Relaxed structures: Pnma Ni2Si(101) on I-42d CuInSe2(110)

3 cells of Ni2Si(101) on 2 of CuInSe2(110), with [10-1] along [1-10]; the film is strained by +4.7% and −4.3% in the plane and +0.6% along its normal. The learned potential PET-MAD placed the film on the substrate, for up to three pairs of terminations. DFT then relaxed up to 6 Å on each side of the interface, with the rest of the substrate held and the rest of the film rigid, and the same atoms of each slab alone.

The interface (22 Cu, 22 In, 72 Ni, 44 Se and 36 Si atoms), relaxed in r2SCAN+rVV10:
196
Lattice="4.7131 6.689 0 -9.4933 6.689 0 0 0 48" pbc="T T F"
Se -6.941 7.616 7.32
Se 0.162 7.616 7.32
Se -2.388 4.078 7.487
Se -4.778 10.767 7.487
In -9.012 6.515 8.191
In -1.908 6.515 8.191
Cu -6.826 9.763 8.208
Cu 0.277 9.763 8.208
Cu -6.184 6.815 9.429
Cu 0.919 6.815 9.429
Se -5.91 4.343 9.532
Se 1.193 4.343 9.532
In -1.187 3.265 9.634
In -3.577 9.954 9.634
Se -3.761 7.378 9.764
Se 3.342 7.378 9.764
Se -7.209 7.451 11.533
Se -0.106 7.451 11.533
Cu -2.399 6.683 11.64
Cu 4.705 6.683 11.64
In -4.744 3.377 11.656
In 2.359 3.377 11.656
Se -2.302 4.273 11.79
Se -4.692 10.962 11.79
Se -1.115 0.937 13.581
Se -3.506 7.626 13.581
Cu -1.195 3.345 13.704
In -5.942 6.689 13.704
In 1.161 6.689 13.704
Cu -3.585 10.034 13.704
Se 1.099 4.08 13.828
Se -1.291 10.769 13.828
Se -2.453 4.08 15.626
Se -4.843 10.769 15.626
In 0 0 15.75
Cu -4.747 3.344 15.75
Cu 2.357 3.344 15.75
In -2.39 6.689 15.75
Se -7.057 7.626 15.873
Se 0.046 7.626 15.873
Se -5.862 4.282 17.672
Se 1.241 4.282 17.672
In -1.195 3.345 17.796
Cu -5.942 6.689 17.796
Cu 1.161 6.689 17.796
In -3.585 10.034 17.796
Se -3.648 7.424 17.919
Se 3.455 7.424 17.919
Se -7.199 7.424 19.718
Se -0.096 7.424 19.718
Cu 0 0 19.841
In -4.747 3.344 19.841
In 2.357 3.344 19.841
Cu -2.39 6.689 19.841
Se -2.31 4.282 19.965
Se -4.701 10.971 19.965
Se -1.115 0.937 21.764
Se -3.506 7.626 21.764
Cu -1.195 3.345 21.887
In -5.942 6.689 21.887
In 1.161 6.689 21.887
Cu -3.585 10.034 21.887
Se 1.099 4.08 22.011
Se -1.291 10.769 22.011
Se -2.489 4.11 23.745
Se -4.847 10.763 23.801
Cu -7.091 9.969 23.858
Cu -0.022 10.019 23.885
In -2.395 6.719 23.953
Se 0.045 7.651 24.046
In -4.777 13.367 23.967
Se -7.033 7.601 24.076
Se 1.219 4.373 25.628
Se -5.885 4.252 25.748
In -1.149 3.366 25.846
Cu 1.262 6.753 25.896
Cu -5.849 6.605 25.951
In -3.611 10.139 26.026
Se -3.601 7.479 26.159
Se 3.515 7.467 26.205
Se -2.665 4.203 27.826
Se -6.925 7.611 27.85
In 1.951 3.603 27.981
Cu -2.3 6.807 28.021
Se 0.276 7.347 28.067
In -0.593 9.806 28.063
Se -4.9 10.975 28.161
Cu 3.507 7.165 28.655
Si -1.932 2.822 29.701
Si -8.336 7.295 29.724
Ni -5.722 7.457 29.936
Ni 0.501 3.073 30.008
Si -5.211 5.102 30.002
Ni -2.725 5.359 29.972
Ni -1.11 7.31 30.11
Si -3.403 7.593 30.082
Ni 1.487 7.679 30.135
Ni -4.395 9.637 30.076
Ni 1.981 5.077 30.217
Ni -4.905 12.187 30.217
Ni -1.723 9.94 30.3
Si -0.322 5.191 30.449
Si -6.633 9.658 30.623
Ni -0.737 1.25 30.87
Ni -3.856 3.463 30.945
Ni -7.14 5.753 30.98
Ni -1.39 3.685 31.748
Ni -4.406 6.165 31.793
Ni -7.761 8.14 31.766
Si -0.364 8.543 31.837
Si -3.517 10.732 31.842
Si 2.817 6.327 31.858
Ni -2.681 8.581 32.039
Ni 0.557 6.428 32.138
Ni -1.94 6.121 32.197
Ni -5.247 8.471 32.194
Ni -5.785 10.957 32.241
Ni 1.121 3.886 32.305
Ni 1.976 8.429 32.54
Ni -1.165 10.76 32.552
Ni -4.396 12.934 32.574
Si -0.175 2.086 32.904
Si -3.293 4.403 32.898
Si -6.42 6.619 32.919
Si -0.406 5.094 33.677
Si -3.55 7.348 33.68
Si -6.749 9.542 33.689
Ni 2.141 5.403 33.932
Ni -1.017 7.639 33.875
Ni -4.125 9.826 33.895
Ni -1.719 3.259 34.255
Ni -4.851 5.504 34.273
Ni 3.57 7.392 34.344
Ni -8.039 7.711 34.267
Ni 0.419 9.638 34.292
Ni -2.737 11.863 34.304
Si 1.246 7.481 34.519
Si -1.887 9.711 34.514
Si -5.064 11.915 34.523
Ni 0.803 3.462 34.818
Ni -2.335 5.707 34.803
Ni -5.51 7.94 34.802
Ni 0.162 5.916 35.764
Ni -3.002 8.145 35.764
Ni -6.167 10.375 35.764
Si -0.295 1.906 36.082
Si -3.46 4.135 36.082
Si -6.624 6.365 36.082
Ni -2.601 1.994 36.274
Ni -5.766 4.224 36.274
Ni 2.673 6.123 36.261
Ni -8.93 6.453 36.274
Ni -0.491 8.352 36.261
Ni -3.656 10.582 36.261
Ni -1.181 4.007 36.562
Ni -4.345 6.236 36.562
Ni -7.51 8.466 36.562
Si 1.385 4.291 36.873
Si -1.779 6.521 36.873
Si -4.944 8.751 36.873
Si 1.093 7.24 37.68
Si -2.071 9.47 37.68
Si -5.236 11.699 37.68
Ni -1.057 0.821 38.005
Ni -4.221 3.051 38.005
Ni -7.386 5.281 38.005
Ni 0.411 2.907 38.337
Ni -2.753 5.137 38.337
Ni -0.198 5.404 38.267
Ni -5.918 7.367 38.337
Ni -3.363 7.634 38.267
Ni -6.527 9.864 38.267
Si -1.894 2.996 38.586
Si -5.059 5.226 38.586
Si -8.223 7.456 38.586
Ni 2.269 5.55 38.756
Ni -0.895 7.779 38.756
Ni -4.059 10.009 38.756
Ni 1.717 8.12 39.739
Ni -1.448 10.349 39.739
Ni -4.612 12.579 39.739
Ni -0.475 1.654 40.227
Ni -3.64 3.884 40.227
Ni -1.047 4.209 40.244
Ni -6.804 6.113 40.227
Ni -4.211 6.438 40.244
Ni -7.376 8.668 40.244
Si 1.216 4.06 40.265
Si -1.948 6.29 40.265
Si -5.112 8.52 40.265
Ni 0.412 6.28 40.475
Ni -2.753 8.51 40.475
Ni -5.917 10.739 40.475
Si 2.923 6.471 40.742
Si -0.241 8.701 40.742
Si -3.406 10.931 40.742

The strained slab of Pnma Ni2Si(101) alone (72 Ni and 36 Si atoms), relaxed in r2SCAN+rVV10:
108
Lattice="4.7131 6.689 0 -9.4933 6.689 0 0 0 24" pbc="T T F"
Si -1.999 2.86 6.537
Si -5.163 5.09 6.537
Si -8.328 7.319 6.537
Ni 0.487 3.026 6.744
Ni -2.677 5.256 6.744
Ni -5.842 7.485 6.744
Si -0.333 5.223 6.862
Si -3.497 7.453 6.862
Si -6.662 9.683 6.862
Ni 1.92 5.061 6.971
Ni -1.244 7.29 6.971
Ni 1.417 7.708 7.027
Ni -4.409 9.52 6.971
Ni -1.747 9.938 7.027
Ni -4.911 12.167 7.027
Ni -0.78 1.228 7.571
Ni -3.945 3.458 7.571
Ni -7.109 5.688 7.572
Ni -1.348 3.782 8.508
Ni -4.512 6.011 8.508
Ni -7.677 8.241 8.508
Si 2.792 6.298 8.553
Si -0.372 8.528 8.552
Si -3.537 10.757 8.552
Ni 0.464 6.354 8.803
Ni -2.701 8.583 8.802
Ni -5.865 10.813 8.803
Ni 1.095 3.888 8.994
Ni -2.07 6.117 8.994
Ni -5.234 8.347 8.994
Ni 1.956 8.472 9.284
Ni -1.209 10.701 9.284
Ni -4.373 12.931 9.284
Si -0.18 2.079 9.586
Si -3.344 4.309 9.586
Si -6.508 6.539 9.586
Si -0.429 5.084 10.407
Si -3.594 7.314 10.407
Si -6.758 9.543 10.407
Ni 2.148 5.383 10.6
Ni -1.016 7.613 10.6
Ni -4.18 9.842 10.6
Ni -1.723 3.249 10.991
Ni -4.888 5.479 10.991
Ni 3.557 7.382 11.032
Ni -8.052 7.708 10.991
Ni 0.392 9.612 11.032
Ni -2.772 11.842 11.032
Si 1.24 7.454 11.23
Si -1.924 9.684 11.23
Si -5.089 11.914 11.23
Ni 0.794 3.458 11.535
Ni -2.371 5.688 11.535
Ni -5.535 7.918 11.535
Ni 0.145 5.896 12.479
Ni -3.019 8.126 12.479
Ni -6.184 10.355 12.479
Si -0.312 1.886 12.797
Si -3.477 4.115 12.797
Si -6.641 6.345 12.797
Ni -2.618 1.974 12.989
Ni -5.783 4.204 12.989
Ni 2.656 6.103 12.976
Ni -8.947 6.434 12.989
Ni -0.508 8.332 12.976
Ni -3.673 10.562 12.976
Ni -1.198 3.987 13.277
Ni -4.362 6.216 13.277
Ni -7.527 8.446 13.277
Si 1.369 4.271 13.588
Si -1.796 6.501 13.588
Si -4.96 8.731 13.588
Si 1.076 7.22 14.395
Si -2.088 9.45 14.395
Si -5.253 11.68 14.395
Ni -1.074 0.802 14.72
Ni -4.238 3.031 14.72
Ni -7.403 5.261 14.72
Ni -0.215 5.385 14.982
Ni -3.38 7.614 14.982
Ni -6.544 9.844 14.982
Ni 0.394 2.887 15.053
Ni -2.77 5.117 15.053
Ni -5.935 7.347 15.053
Si -1.911 2.976 15.301
Si -5.075 5.206 15.301
Si -8.24 7.436 15.301
Ni 2.253 5.53 15.471
Ni -0.912 7.76 15.471
Ni -4.076 9.989 15.471
Ni 1.7 8.1 16.454
Ni -1.465 10.329 16.454
Ni -4.629 12.559 16.454
Ni -0.492 1.634 16.943
Ni -3.657 3.864 16.943
Ni -6.821 6.094 16.943
Si 1.2 4.04 16.98
Ni -1.064 4.189 16.959
Si -1.965 6.27 16.98
Ni -4.228 6.419 16.959
Si -5.129 8.5 16.98
Ni -7.393 8.648 16.959
Ni 0.395 6.26 17.19
Ni -2.769 8.49 17.19
Ni -5.934 10.719 17.19
Si 2.906 6.451 17.457
Si -0.258 8.681 17.457
Si -3.423 10.911 17.457

The interface (22 Cu, 22 In, 72 Ni, 44 Se and 36 Si atoms), relaxed in r2SCAN+rVV10:
196
Lattice="4.7131 6.689 0 -9.4933 6.689 0 0 0 48" pbc="T T F"
Se -6.941 7.616 7.412
Se 0.162 7.616 7.412
Se -2.388 4.078 7.579
Se -4.778 10.767 7.579
In -9.012 6.515 8.283
In -1.908 6.515 8.283
Cu -6.826 9.763 8.3
Cu 0.277 9.763 8.3
Cu -6.184 6.815 9.521
Cu 0.919 6.815 9.521
Se -5.91 4.343 9.624
Se 1.193 4.343 9.624
In -1.187 3.265 9.726
In -3.577 9.954 9.726
Se -3.761 7.378 9.856
Se 3.342 7.378 9.856
Se -7.209 7.451 11.624
Se -0.106 7.451 11.624
In -4.744 3.377 11.748
In 2.359 3.377 11.748
Cu -2.399 6.683 11.731
Cu 4.705 6.683 11.731
Se -2.302 4.273 11.882
Se -4.692 10.962 11.882
Se -1.115 0.937 13.673
Se -3.506 7.626 13.673
Cu -1.195 3.345 13.796
In -5.942 6.689 13.796
In 1.161 6.689 13.796
Cu -3.585 10.034 13.796
Se 1.099 4.08 13.92
Se -1.291 10.769 13.92
Se -2.453 4.08 15.718
Se -4.843 10.769 15.718
In 0 0 15.842
Cu -4.747 3.344 15.842
Cu 2.357 3.344 15.842
In -2.39 6.689 15.842
Se -7.057 7.626 15.965
Se 0.046 7.626 15.965
Se -5.862 4.282 17.764
Se 1.241 4.282 17.764
In -1.195 3.345 17.887
Cu -5.942 6.689 17.887
Cu 1.161 6.689 17.887
In -3.585 10.034 17.887
Se -3.648 7.424 18.011
Se 3.455 7.424 18.011
Se -7.199 7.424 19.81
Se -0.096 7.424 19.81
Cu 0 0 19.933
In -4.747 3.344 19.933
In 2.357 3.344 19.933
Cu -2.39 6.689 19.933
Se -2.31 4.282 20.057
Se -4.701 10.971 20.057
Se -1.115 0.937 21.855
Se -3.506 7.626 21.855
Cu -1.195 3.345 21.979
In -5.942 6.689 21.979
In 1.161 6.689 21.979
Cu -3.585 10.034 21.979
Se 1.099 4.08 22.102
Se -1.291 10.769 22.102
Se -4.961 10.813 23.763
Se -2.457 4.041 23.875
Cu 0.011 9.926 23.949
In -2.383 6.639 24.013
In -0.024 0.025 24.073
Cu 2.277 3.354 24.055
Se 0.066 7.555 24.189
Se -7.068 7.657 24.156
Se -5.921 4.303 25.697
In -3.587 10.008 25.795
Se 1.2 4.222 26.003
Cu -5.82 6.708 25.951
In -1.262 3.414 26.126
Cu 1.234 6.619 26.09
Se -3.543 7.443 26.212
Se 3.465 7.471 26.289
Se -5.029 10.842 27.764
Se -2.69 4.523 28.011
Se 0.198 7.726 28.059
Se -6.688 6.927 28.23
Cu -2.175 6.974 28.229
In -0.693 10.332 28.163
In 1.817 2.975 28.262
Cu 3.892 6.508 28.482
Ni -8.415 7.598 29.796
Ni -2.157 3.259 29.903
Ni -5.4 5.534 29.879
Si -4.324 10.148 29.956
Ni -2.801 5.633 30.249
Si 2.116 5.774 30.153
Si -1.256 7.916 30.2
Ni -0.188 5.861 30.304
Ni -5.976 7.862 30.277
Ni -3.45 8.123 30.311
Ni 0.324 3.249 30.363
Ni 1.114 7.927 30.365
Si -1.073 1.312 30.474
Ni -2.018 10.137 30.468
Ni -6.575 10.357 30.477
Ni -5.07 12.259 30.631
Si -4.153 3.807 30.905
Si -7.398 5.882 30.884
Si -1.248 4.434 31.672
Si -4.431 6.644 31.665
Si -7.627 8.844 31.704
Ni 1.262 4.721 32.069
Ni -1.888 6.886 32.108
Ni -5.04 9.16 32.059
Ni -2.541 2.589 32.231
Ni 2.696 6.808 32.237
Ni -0.449 8.965 32.226
Ni -5.75 4.839 32.297
Ni -8.962 7.124 32.273
Si 0.414 6.839 32.436
Ni -3.615 11.189 32.357
Si -2.741 9.06 32.469
Si -5.925 11.342 32.571
Ni -3.213 5.006 32.835
Ni -6.388 7.242 32.818
Ni -0.053 2.833 32.889
Ni -3.844 7.51 33.738
Ni -7.005 9.734 33.747
Ni -0.66 5.294 33.775
Si -4.331 3.457 34.046
Si -1.157 1.252 34.053
Si -7.461 5.716 34.089
Ni 1.252 8.024 34.214
Ni -1.912 10.253 34.242
Ni 1.859 5.488 34.305
Ni -1.329 7.723 34.308
Ni -4.516 9.929 34.332
Ni -5.039 12.514 34.286
Ni -2.045 3.368 34.581
Ni -5.175 5.586 34.588
Ni -8.342 7.828 34.587
Si 0.558 3.667 34.912
Si -2.615 5.892 34.894
Si -5.791 8.099 34.884
Si 0.295 6.655 35.731
Si -2.869 8.884 35.731
Si -6.034 11.114 35.731
Ni 2.833 6.907 36.032
Ni -0.331 9.137 36.032
Ni -3.495 11.366 36.032
Ni -1.021 4.792 36.303
Ni -4.186 7.021 36.303
Ni -7.35 9.251 36.303
Ni -0.448 2.257 36.359
Ni -3.613 4.486 36.359
Ni -6.777 6.716 36.359
Si -2.745 2.353 36.541
Si -5.91 4.583 36.541
Si -9.074 6.813 36.541
Ni 1.486 4.985 36.842
Ni -1.678 7.214 36.842
Ni -4.843 9.444 36.842
Ni 0.891 7.509 37.765
Ni -2.274 9.739 37.765
Ni -5.438 11.969 37.765
Si 0.395 3.44 38.168
Si -2.77 5.669 38.168
Si -5.934 7.899 38.168
Ni -1.313 1.023 38.306
Ni -4.477 3.252 38.306
Ni -1.912 3.527 38.322
Ni -7.642 5.482 38.306
Ni -5.076 5.757 38.322
Ni -8.241 7.986 38.322
Ni -0.446 5.605 38.499
Ni -3.61 7.834 38.499
Ni -6.774 10.064 38.499
Si 2.088 5.848 38.911
Si -1.077 8.077 38.911
Si -4.241 10.307 38.911
Si -2.813 2.252 40.022
Si -5.977 4.481 40.022
Si -9.142 6.711 40.022
Ni -0.353 2.383 40.129
Ni -3.517 4.612 40.129
Ni -6.681 6.842 40.129
Ni 1.072 4.403 40.281
Ni -2.092 6.633 40.281
Ni 0.5 6.956 40.27
Ni -5.256 8.863 40.281
Ni -2.664 9.185 40.27
Ni -5.829 11.415 40.27
Si -1.186 4.559 40.465
Si -4.351 6.789 40.465
Si -7.515 9.019 40.465
Ni 2.92 7.026 40.635
Ni -0.245 9.256 40.635
Ni -3.409 11.485 40.635

The strained slab of Pnma Ni2Si(101) alone (72 Ni and 36 Si atoms), relaxed in r2SCAN+rVV10:
108
Lattice="4.7131 6.689 0 -9.4933 6.689 0 0 0 24" pbc="T T F"
Ni -2.122 3.236 6.641
Ni -5.285 5.466 6.641
Ni -8.45 7.695 6.641
Si 1.993 5.714 6.805
Si -1.172 7.943 6.806
Si -4.337 10.172 6.805
Ni 0.298 3.309 7.036
Ni -2.865 5.54 7.036
Ni -0.267 5.867 7.016
Ni -6.03 7.77 7.035
Ni -3.432 8.096 7.016
Ni -6.597 10.326 7.016
Ni 1.145 7.872 7.203
Ni -2.019 10.101 7.203
Ni -5.183 12.33 7.203
Si -1.088 1.342 7.265
Si -4.252 3.573 7.267
Si -7.416 5.802 7.266
Si -1.295 4.408 8.377
Si -4.46 6.638 8.378
Si -7.624 8.868 8.377
Ni 1.262 4.677 8.762
Ni -1.903 6.906 8.764
Ni -5.067 9.136 8.763
Ni 2.718 6.742 8.947
Ni -0.446 8.973 8.948
Ni -3.612 11.202 8.947
Ni -2.59 2.567 8.982
Ni -5.757 4.799 8.982
Ni -8.921 7.028 8.982
Si 0.407 6.823 9.159
Si -2.758 9.053 9.159
Si -5.922 11.282 9.159
Ni -0.071 2.785 9.568
Ni -3.236 5.014 9.565
Ni -6.401 7.245 9.567
Ni -0.686 5.271 10.453
Ni -3.85 7.501 10.453
Ni -7.015 9.73 10.453
Si -1.176 1.22 10.737
Si -4.34 3.45 10.738
Si -7.505 5.679 10.737
Ni 1.239 8.006 10.939
Ni -1.925 10.235 10.939
Ni -5.09 12.465 10.939
Ni 1.823 5.47 10.998
Ni -1.341 7.699 10.999
Ni -4.506 9.929 10.998
Ni -2.046 3.348 11.273
Ni -5.21 5.578 11.273
Ni -8.374 7.807 11.273
Si 0.534 3.643 11.591
Si -2.631 5.871 11.589
Si -5.795 8.102 11.59
Si 0.276 6.63 12.419
Si -2.889 8.86 12.419
Si -6.053 11.089 12.419
Ni 2.814 6.882 12.72
Ni -0.35 9.112 12.72
Ni -3.515 11.342 12.72
Ni -0.468 2.232 13.047
Ni -3.632 4.462 13.047
Ni -1.041 4.767 12.991
Ni -6.796 6.691 13.047
Ni -4.205 6.997 12.991
Ni -7.37 9.226 12.991
Si -2.765 2.329 13.229
Si -5.929 4.558 13.229
Si -9.094 6.788 13.229
Ni 1.467 4.96 13.53
Ni -1.698 7.19 13.53
Ni -4.862 9.419 13.53
Ni 0.871 7.485 14.453
Ni -2.293 9.714 14.453
Ni -5.458 11.944 14.453
Si 0.375 3.415 14.856
Si -2.789 5.645 14.856
Si -5.954 7.875 14.856
Ni -1.332 0.998 14.994
Ni -4.497 3.228 14.994
Ni -1.931 3.502 15.01
Ni -7.661 5.457 14.994
Ni -5.096 5.732 15.01
Ni -8.26 7.962 15.01
Ni -0.465 5.58 15.187
Ni -3.629 7.81 15.187
Ni -6.794 10.039 15.187
Si 2.068 5.823 15.599
Si -1.096 8.053 15.599
Si -4.261 10.282 15.599
Si -2.832 2.227 16.709
Si -5.997 4.457 16.709
Si -9.161 6.686 16.709
Ni -0.372 2.358 16.817
Ni -3.537 4.588 16.817
Ni -6.701 6.817 16.817
Ni 1.053 4.378 16.969
Ni -2.111 6.608 16.969
Ni 0.481 6.931 16.958
Ni -5.276 8.838 16.969
Ni -2.684 9.161 16.958
Ni -5.848 11.39 16.958
Si -1.206 4.535 17.153
Si -4.37 6.764 17.153
Si -7.534 8.994 17.153
Ni 2.9 7.001 17.323
Ni -0.264 9.231 17.323
Ni -3.429 11.461 17.323

The interface (22 Cu, 22 In, 72 Ni, 44 Se and 36 Si atoms), relaxed in r2SCAN+rVV10:
196
Lattice="4.7131 6.689 0 -9.4933 6.689 0 0 0 48" pbc="T T F"
Se -6.941 7.616 7.104
Se 0.162 7.616 7.104
Se -2.388 4.078 7.271
Se -4.778 10.767 7.271
In -9.012 6.515 7.975
In -1.908 6.515 7.975
Cu -6.826 9.763 7.992
Cu 0.277 9.763 7.992
Cu -6.184 6.815 9.213
Cu 0.919 6.815 9.213
Se -5.91 4.343 9.316
Se 1.193 4.343 9.316
In -1.187 3.265 9.418
In -3.577 9.954 9.418
Se -3.761 7.378 9.548
Se 3.342 7.378 9.548
Se -7.209 7.451 11.317
Se -0.106 7.451 11.317
In -4.744 3.377 11.44
In 2.359 3.377 11.44
Cu -2.399 6.683 11.424
Cu 4.705 6.683 11.424
Se -2.302 4.273 11.574
Se -4.692 10.962 11.574
Se -1.115 0.937 13.365
Se -3.506 7.626 13.365
Cu -1.195 3.345 13.488
In -5.942 6.689 13.488
In 1.161 6.689 13.488
Cu -3.585 10.034 13.488
Se 1.099 4.08 13.612
Se -1.291 10.769 13.612
Se -2.453 4.08 15.41
Se -4.843 10.769 15.41
In 0 0 15.534
Cu -4.747 3.344 15.534
Cu 2.357 3.344 15.534
In -2.39 6.689 15.534
Se -7.057 7.626 15.657
Se 0.046 7.626 15.657
Se -5.862 4.282 17.456
Se 1.241 4.282 17.456
In -1.195 3.345 17.579
Cu -5.942 6.689 17.579
Cu 1.161 6.689 17.579
In -3.585 10.034 17.579
Se -3.648 7.424 17.703
Se 3.455 7.424 17.703
Se -7.199 7.424 19.502
Se -0.096 7.424 19.502
Cu 0 0 19.625
In -4.747 3.344 19.625
In 2.357 3.344 19.625
Cu -2.39 6.689 19.625
Se -2.31 4.282 19.749
Se -4.701 10.971 19.749
Se -1.115 0.937 21.547
Se -3.506 7.626 21.547
Cu -1.195 3.345 21.671
In -5.942 6.689 21.671
In 1.161 6.689 21.671
Cu -3.585 10.034 21.671
Se 1.099 4.08 21.794
Se -1.291 10.769 21.794
Se -2.532 4.12 23.483
Se -4.854 10.786 23.566
In -9.475 6.698 23.736
In -2.342 6.722 23.7
Cu -7.11 9.981 23.659
Cu -0.068 9.987 23.711
Se -7.022 7.604 23.878
Se 0.117 7.602 23.873
In -1.294 3.431 25.629
Se 1.23 4.179 25.553
Se -5.848 4.251 25.619
Cu 1.343 6.543 25.676
In -3.58 10.073 25.741
Cu -5.893 6.651 25.767
Se -3.611 7.472 25.846
Se 3.559 7.482 25.975
Se 0.217 7.572 27.564
In 1.158 2.724 27.749
Cu -2.14 7.321 27.695
Se -2.393 4.503 27.771
Se -4.664 11.199 27.834
In -4.922 3.692 28.043
Cu 0.014 0.233 28.052
Se -6.384 7.036 28.102
Si 0.191 6.117 29.607
Si -3.206 8.143 29.594
Si -6.241 10.535 29.679
Ni -1.726 3.525 29.802
Ni -5.013 5.8 29.757
Ni -2.156 6.087 29.801
Ni -7.995 7.946 29.775
Ni -0.824 8.258 29.835
Ni -5.443 8.383 29.754
Ni 1.006 4.016 29.864
Ni -3.877 10.336 29.959
Ni 2.451 6 30.126
Si 1.839 8.396 30.39
Si -1.439 10.668 30.401
Si -4.667 12.984 30.388
Si -0.075 2.469 31.125
Si -3.313 4.7 31.154
Si -6.399 6.971 31.269
Ni -0.656 4.953 31.496
Ni -3.887 7.116 31.519
Ni -7.028 9.41 31.543
Ni -2.458 9.179 31.718
Ni 0.18 9.511 31.72
Ni -3.02 11.844 31.69
Ni 0.745 6.994 31.791
Ni -5.564 11.441 31.795
Si -1.561 7.078 31.887
Ni 3.341 7.357 31.855
Si -4.736 9.275 31.924
Si 1.617 4.851 32.064
Ni -2.04 3.087 32.275
Ni -5.24 5.247 32.32
Ni -8.375 7.538 32.314
Ni 0.488 3.274 33.244
Ni -2.626 5.52 33.234
Ni -5.8 7.777 33.308
Si -1.599 10.358 33.526
Si 1.604 8.209 33.558
Si -4.713 12.644 33.566
Ni -0.711 8.229 33.705
Ni -3.895 10.483 33.69
Ni -0.127 5.699 33.791
Ni 2.474 6.05 33.784
Ni -3.294 7.94 33.776
Ni -6.489 10.186 33.805
Ni -0.825 1.371 34.102
Ni -4.029 3.609 34.063
Ni -7.155 5.817 34.06
Si -1.439 3.883 34.383
Si -4.574 6.113 34.386
Si -7.764 8.358 34.403
Si 1.472 4.638 35.204
Si -1.693 6.868 35.204
Si -4.857 9.097 35.204
Ni 0.882 7.129 35.504
Ni -2.282 9.358 35.504
Ni -5.447 11.588 35.504
Ni -2.417 2.482 35.844
Ni 0.171 2.792 35.794
Ni -5.581 4.712 35.844
Ni -2.993 5.021 35.794
Ni -8.746 6.941 35.844
Ni -6.158 7.251 35.794
Si 3.158 7.021 36.024
Si -0.006 9.25 36.024
Si -3.17 11.48 36.024
Ni -0.479 5.229 36.37
Ni -3.643 7.459 36.37
Ni -6.807 9.689 36.37
Ni 2.053 5.454 37.249
Ni -1.112 7.684 37.249
Ni -4.276 9.914 37.249
Si -1.581 3.664 37.65
Si -4.745 5.893 37.65
Si -7.909 8.123 37.65
Ni -0.725 1.517 37.817
Ni -3.889 3.746 37.817
Ni -7.054 5.976 37.817
Ni 1.41 7.908 37.759
Ni -1.754 10.137 37.759
Ni -4.919 12.367 37.759
Ni 0.721 3.569 38.036
Ni -2.443 5.799 38.036
Ni -5.607 8.028 38.036
Si 0.126 6.084 38.489
Si -3.038 8.314 38.489
Si -6.202 10.543 38.489
Si 2.898 6.658 39.127
Si -0.266 8.888 39.127
Si -3.431 11.118 39.127
Ni -2.334 2.591 39.606
Ni -5.498 4.821 39.606
Ni -8.663 7.05 39.606
Ni -0.911 4.613 39.782
Ni -4.075 6.843 39.782
Ni -7.24 9.073 39.782
Ni 1.646 4.881 39.853
Ni -1.519 7.11 39.853
Ni -4.683 9.34 39.853
Si 0.013 2.564 40.035
Si -3.151 4.793 40.035
Si -6.316 7.023 40.035
Ni 1.005 7.33 40.251
Ni -2.159 9.56 40.251
Ni -5.324 11.789 40.251
Ni -1.171 0.878 40.951
Ni -4.335 3.108 40.951
Ni -7.5 5.338 40.951

The strained slab of Pnma Ni2Si(101) alone (72 Ni and 36 Si atoms), relaxed in r2SCAN+rVV10:
108
Lattice="4.7131 6.689 0 -9.4933 6.689 0 0 0 25.6" pbc="T T F"
Si 0.118 6.051 7.127
Si -3.047 8.281 7.127
Si -6.211 10.511 7.127
Ni 1.008 3.955 7.328
Ni -2.156 6.185 7.328
Ni -5.321 8.414 7.328
Ni -1.687 3.49 7.364
Ni -4.852 5.72 7.364
Ni -8.016 7.949 7.364
Ni 2.419 5.958 7.555
Ni -0.745 8.187 7.555
Ni -3.91 10.417 7.555
Si 1.754 8.373 7.777
Si -1.41 10.602 7.777
Si -4.575 12.832 7.777
Si -0.069 2.426 8.588
Si -3.233 4.656 8.588
Si -6.398 6.886 8.588
Ni -0.672 4.93 9.014
Ni -3.837 7.16 9.014
Ni -7.001 9.39 9.014
Ni 0.776 6.985 9.312
Ni 3.38 7.318 9.263
Ni -2.389 9.214 9.312
Ni 0.215 9.548 9.263
Ni -5.553 11.444 9.312
Ni -2.949 11.778 9.263
Si 1.624 4.829 9.462
Si -1.54 7.058 9.462
Si -4.705 9.288 9.462
Ni -2.006 3.037 9.835
Ni -5.171 5.266 9.835
Ni -8.335 7.496 9.835
Ni 0.516 3.261 10.711
Ni -2.648 5.49 10.711
Ni -5.813 7.72 10.711
Si 1.614 8.176 11.053
Si -1.55 10.405 11.053
Si -4.715 12.635 11.053
Ni 2.461 6.014 11.229
Ni -0.703 8.244 11.229
Ni -3.867 10.473 11.229
Ni -0.14 5.693 11.288
Ni -3.304 7.923 11.288
Ni -6.469 10.152 11.288
Ni -0.822 1.36 11.574
Ni -3.987 3.59 11.574
Ni -7.151 5.819 11.574
Si -1.416 3.88 11.883
Si -4.58 6.109 11.883
Si -7.745 8.339 11.883
Si 1.472 4.621 12.692
Si -1.692 6.851 12.692
Si -4.857 9.081 12.692
Ni 0.882 7.112 12.993
Ni -2.282 9.342 12.993
Ni -5.446 11.571 12.993
Ni -2.416 2.465 13.333
Ni 0.171 2.775 13.283
Ni -5.581 4.695 13.333
Ni -2.993 5.005 13.283
Ni -8.745 6.925 13.333
Ni -6.158 7.234 13.283
Si 3.159 7.004 13.512
Si -0.006 9.234 13.512
Si -3.17 11.463 13.512
Ni -0.478 5.213 13.858
Ni -3.643 7.442 13.858
Ni -6.807 9.672 13.858
Ni 2.053 5.437 14.738
Ni -1.111 7.667 14.738
Ni -4.276 9.897 14.738
Si -1.58 3.647 15.138
Si -4.745 5.877 15.138
Si -7.909 8.106 15.138
Ni 1.41 7.891 15.247
Ni -1.754 10.121 15.247
Ni -4.919 12.35 15.247
Ni -0.725 1.5 15.305
Ni -3.889 3.729 15.305
Ni -7.054 5.959 15.305
Ni 0.722 3.552 15.524
Ni -2.443 5.782 15.524
Ni -5.607 8.012 15.524
Si 0.127 6.067 15.977
Si -3.038 8.297 15.977
Si -6.202 10.527 15.977
Si 2.898 6.641 16.616
Si -0.266 8.871 16.616
Si -3.431 11.101 16.616
Ni -2.333 2.574 17.094
Ni -5.498 4.804 17.094
Ni -8.662 7.034 17.094
Ni -0.91 4.597 17.27
Ni 1.646 4.864 17.342
Ni -4.075 6.826 17.27
Ni -1.518 7.094 17.342
Ni -7.239 9.056 17.27
Ni -4.683 9.323 17.342
Si 0.013 2.547 17.524
Si -3.151 4.777 17.524
Si -6.315 7.006 17.524
Ni 1.005 7.313 17.739
Ni -2.159 9.543 17.739
Ni -5.323 11.773 17.739
Ni -1.171 0.861 18.439
Ni -4.335 3.091 18.439
Ni -7.499 5.321 18.439
